Relaxed crystal structures

BaPd3Ge (Imma), relaxed in r2SCAN:
{"group": "Imma", "cell": {"a": 5.772, "b": 9.41, "c": 8.024}, "sites": [["Ba", "4e", 0, 0.25, 0.4452], ["Pd", "4e", 0, 0.25, 0.89], ["Pd", "8g", 0.25, 0.5345, 0.25], ["Ge", "4a", 0, 0, 0]]}

BaPtZn3 (Imma), relaxed in r2SCAN:
{"group": "Imma", "cell": {"a": 6.462, "b": 9.587, "c": 7.261}, "sites": [["Ba", "4e", 0, 0.25, 0.4098], ["Pt", "4a", 0, 0, 0], ["Zn", "4e", 0, 0.25, 0.9124], ["Zn", "8g", 0.25, 0.5513, 0.25]]}

BaPdZn3 (Imma), relaxed in r2SCAN:
{"group": "Imma", "cell": {"a": 6.326, "b": 9.566, "c": 7.417}, "sites": [["Ba", "4e", 0, 0.25, 0.4051], ["Pd", "4a", 0, 0, 0], ["Zn", "4e", 0, 0.25, 0.9032], ["Zn", "8g", 0.25, 0.5607, 0.25]]}

BaPd3As (Imma), relaxed in r2SCAN:
{"group": "Imma", "cell": {"a": 5.813, "b": 9.443, "c": 7.943}, "sites": [["Ba", "4e", 0, 0.25, 0.4518], ["Pd", "4e", 0, 0.25, 0.8963], ["Pd", "8g", 0.25, 0.5319, 0.25], ["As", "4a", 0, 0, 0]]}
